Relaxed crystal structures

LaCu7O12 (Im-3), relaxed in r2SCAN+U:
{"group": "Im-3", "cell": {"a": 7.302}, "sites": [["La", "2a", 0, 0, 0], ["Cu", "6b", 0, 0.5, 0.5], ["Cu", "8c", 0.25, 0.25, 0.25], ["O", "24g", 0, 0.1721, 0.3128]]}
